Relaxed point defects in HfRhSi (Pnma)

Each is one defect in a periodic cell, named by the atoms that it adds and removes. Nearby atoms may have rearranged, and its site needn't be the most stable one. Unless it was free, the lattice is the bulk crystal's, which may come from another functional.

One Hf vacancy (Hf15Rh16Si16), relaxed in r2SCAN:
47
Lattice="-6.4908 0 7.4075 -6.4908 0 -7.4075 6.4908 -7.7982 0" pbc="T T T"
Si -1.74 -4.926 -6.515
Hf -3.13 -2.945 -5.085
Si -5.145 -0.911 -4.696
Rh -0.994 -4.858 -4.187
Rh -7.484 -0.985 -4.187
Rh 1.045 -6.821 -3.22
Rh -5.495 -2.885 -3.228
Si -1.405 -6.821 -2.827
Si -7.948 -2.907 -2.849
Si -1.457 -2.935 -2.849
Hf -3.413 -0.98 -2.373
Hf -3.364 -4.897 -2.314
Hf -9.855 -0.946 -2.313
Hf -6.618 -4.848 -1.367
Hf -0.118 -4.875 -1.338
Hf -6.609 -0.968 -1.337
Si 1.793 -6.821 -0.855
Si -4.694 -2.909 -0.867
Si -4.709 -6.82 -0.715
Rh -2.279 -6.82 -0.497
Rh 4.233 -6.82 -0.497
Rh -8.735 -2.961 -0.494
Rh -2.244 -2.882 -0.494
Rh 2.3 -4.866 0.493
Rh -4.189 -4.837 0.478
Rh -10.679 -1.006 0.478
Rh -4.191 -0.977 0.493
Si -1.762 -4.868 0.869
Si -8.253 -0.975 0.87
Si -1.74 -0.917 0.893
Hf 0.138 -6.82 1.372
Hf 0.142 -2.988 1.372
Hf -6.349 -2.855 1.373
Hf -3.143 -6.821 2.287
Hf -3.13 -2.898 2.322
Hf 3.429 -6.82 2.354
Si -5.144 -4.932 2.713
Si 1.481 -4.901 2.867
Si -5.01 -0.942 2.867
Rh -0.985 -4.87 3.238
Rh -7.476 -0.973 3.238
Rh -5.496 -2.957 4.179
Rh 0.97 -6.82 4.29
Si -1.479 -6.82 4.568
Hf -3.413 -4.863 5.034
Hf -6.618 -0.994 6.04
Si -4.694 -2.933 6.54

One Rh vacancy (Hf16Rh15Si16), relaxed in r2SCAN:
47
Lattice="-6.4908 0 7.4075 -6.4908 0 -7.4075 6.4908 -7.7982 0" pbc="T T T"
Si -1.77 -4.846 -6.542
Hf 0.09 -6.821 -6.022
Hf -3.107 -2.889 -5.076
Si -5.043 -0.861 -4.507
Rh -1.006 -4.839 -4.183
Rh -7.496 -1.004 -4.183
Rh -5.516 -2.872 -3.207
Si -1.419 -6.82 -2.896
Si -7.947 -2.939 -2.805
Si -1.456 -2.903 -2.807
Hf -3.364 -4.905 -2.332
Hf -9.855 -0.938 -2.331
Hf -3.348 -0.925 -2.309
Hf -6.611 -4.915 -1.364
Hf -0.122 -4.943 -1.405
Hf -6.612 -0.898 -1.406
Si -4.704 -2.906 -0.898
Si -4.708 -6.821 -0.827
Si 1.77 -6.82 -0.799
Rh -2.274 -6.821 -0.485
Rh 4.237 -6.82 -0.496
Rh -8.766 -2.908 -0.502
Rh -2.276 -2.935 -0.503
Rh -4.218 -4.83 0.477
Rh 2.294 -4.839 0.512
Rh -10.708 -1.012 0.477
Rh -4.197 -1.003 0.511
Si -1.767 -4.867 0.858
Si -8.257 -0.976 0.858
Si -1.771 -0.998 0.865
Hf 0.119 -6.819 1.395
Hf -6.325 -2.976 1.367
Hf 0.165 -2.867 1.366
Hf -3.171 -6.82 2.314
Hf 3.371 -6.82 2.331
Hf -3.107 -2.954 2.332
Si 1.469 -4.839 2.843
Si -5.022 -1.003 2.843
Si -5.042 -4.982 2.9
Rh -0.943 -4.847 3.205
Rh -7.433 -0.995 3.205
Rh 1.001 -6.82 4.177
Rh -5.515 -2.971 4.2
Si -1.469 -6.821 4.501
Hf -3.349 -4.917 5.098
Hf -6.611 -0.929 6.044
Si -4.704 -2.937 6.51

One Si vacancy (Hf16Rh16Si15), relaxed in r2SCAN:
47
Lattice="-6.4908 0 7.4075 -6.4908 0 -7.4075 6.4908 -7.7982 0" pbc="T T T"
Si -1.781 -4.871 -6.541
Hf 0.112 -6.821 -6.029
Hf -3.132 -2.957 -5.104
Si -5.029 -0.996 -4.562
Rh -0.977 -4.841 -4.189
Rh -7.468 -1.001 -4.189
Rh 1.003 -6.82 -3.268
Rh -5.531 -2.925 -3.2
Si -1.405 -6.82 -2.821
Si -7.996 -2.967 -2.842
Si -1.504 -2.876 -2.841
Hf -3.363 -4.888 -2.334
Hf -9.854 -0.955 -2.334
Hf -3.44 -0.773 -2.239
Hf -6.609 -4.863 -1.352
Hf -0.11 -4.821 -1.386
Hf -6.6 -1.022 -1.388
Si -4.698 -6.82 -0.853
Si -4.675 -2.904 -0.865
Rh -2.222 -6.82 -0.483
Rh 4.284 -6.82 -0.492
Rh -8.754 -2.924 -0.503
Rh -2.264 -2.918 -0.503
Rh 2.212 -4.956 0.472
Rh -4.193 -4.863 0.505
Rh -10.684 -0.979 0.505
Rh -4.28 -0.888 0.472
Si -1.756 -4.869 0.866
Si -8.247 -0.973 0.865
Si -1.781 -0.972 0.866
Hf 0.236 -6.82 1.29
Hf -6.355 -2.913 1.359
Hf 0.136 -2.929 1.359
Hf -3.085 -6.821 2.347
Hf 3.397 -6.821 2.337
Hf -3.132 -2.886 2.303
Si -5.029 -4.847 2.844
Si 1.459 -4.883 2.856
Si -5.031 -0.959 2.857
Rh -0.982 -4.873 3.217
Rh -7.473 -0.969 3.217
Rh 0.982 -6.82 4.19
Rh -5.531 -2.918 4.207
Si -1.431 -6.82 4.57
Hf -3.441 -5.069 5.168
Hf -6.608 -0.98 6.055
Si -4.676 -2.939 6.544
